Relaxed crystal structures

MnRhH2 (R-3m), relaxed in r2SCAN:
{"group": "R-3m", "cell": {"a": 2.987, "c": 13.081}, "sites": [["Mn", "3a", 0, 0, 0], ["Rh", "3b", 0, 0, 0.5], ["H", "6c", 0, 0, 0.2288]]}

MnRuH2 (R-3m), relaxed in r2SCAN:
{"group": "R-3m", "cell": {"a": 2.932, "c": 13.201}, "sites": [["Mn", "3a", 0, 0, 0], ["Ru", "3b", 0, 0, 0.5], ["H", "6c", 0, 0, 0.2301]]}

MnRhH2 (P4/mmm), relaxed in r2SCAN:
{"group": "P4/mmm", "cell": {"a": 3.445, "c": 2.973}, "sites": [["Rh", "1a", 0, 0, 0], ["Mn", "1d", 0.5, 0.5, 0.5], ["H", "2f", 0, 0.5, 0]]}

MnCuH2 (P4/mmm), relaxed in r2SCAN:
{"group": "P4/mmm", "cell": {"a": 3.375, "c": 2.795}, "sites": [["Cu", "1a", 0, 0, 0], ["Mn", "1d", 0.5, 0.5, 0.5], ["H", "2f", 0, 0.5, 0]]}

Rh2MnSi (Fm-3m), relaxed in r2SCAN:
{"group": "Fm-3m", "cell": {"a": 5.948}, "sites": [["Rh", "8c", 0.25, 0.25, 0.25], ["Mn", "4a", 0, 0, 0], ["Si", "4b", 0.5, 0.5, 0.5]]}

VMnRh2 (Fm-3m), relaxed in r2SCAN:
{"group": "Fm-3m", "cell": {"a": 6.052}, "sites": [["Rh", "8c", 0.25, 0.25, 0.25], ["Mn", "4a", 0, 0, 0], ["V", "4b", 0.5, 0.5, 0.5]]}

VMnRh2 (Fm-3m), relaxed in PBE:
{"group": "Fm-3m", "cell": {"a": 6.063}, "sites": [["Rh", "8c", 0.25, 0.25, 0.25], ["Mn", "4a", 0, 0, 0], ["V", "4b", 0.5, 0.5, 0.5]]}

MnVN2 (Cmcm), relaxed in r2SCAN:
{"group": "Cmcm", "cell": {"a": 2.805, "b": 4.885, "c": 10.348}, "sites": [["Mn", "4a", 0, 0, 0], ["V", "4c", 0, 0.0326, 0.25], ["N", "8f", 0, 0.3673, 0.1293]]}

MnRh2H (Pnma), relaxed in r2SCAN:
{"group": "Pnma", "cell": {"a": 5.484, "b": 3.91, "c": 8.23}, "sites": [["Rh", "4c", 0.1194, 0.25, 0.2417], ["Rh", "4c", 0.133, 0.25, 0.5808], ["Mn", "4c", 0.6254, 0.25, 0.5937], ["H", "4c", 0.8789, 0.25, 0.4071]]}

VMnPd2 (I4/mmm), relaxed in r2SCAN:
{"group": "I4/mmm", "cell": {"a": 3.924, "c": 7.553}, "sites": [["V", "2a", 0, 0, 0], ["Mn", "2b", 0, 0, 0.5], ["Pd", "4d", 0, 0.5, 0.25]]}

Rh2MnSb (I4/mmm), relaxed in r2SCAN:
{"group": "I4/mmm", "cell": {"a": 4.158, "c": 7.078}, "sites": [["Mn", "2a", 0, 0, 0], ["Sb", "2b", 0, 0, 0.5], ["Rh", "4d", 0, 0.5, 0.25]]}

Rh2MnSi (Fm-3m), relaxed in PBE:
{"group": "Fm-3m", "cell": {"a": 5.982}, "sites": [["Rh", "8c", 0.25, 0.25, 0.25], ["Mn", "4a", 0, 0, 0], ["Si", "4b", 0.5, 0.5, 0.5]]}
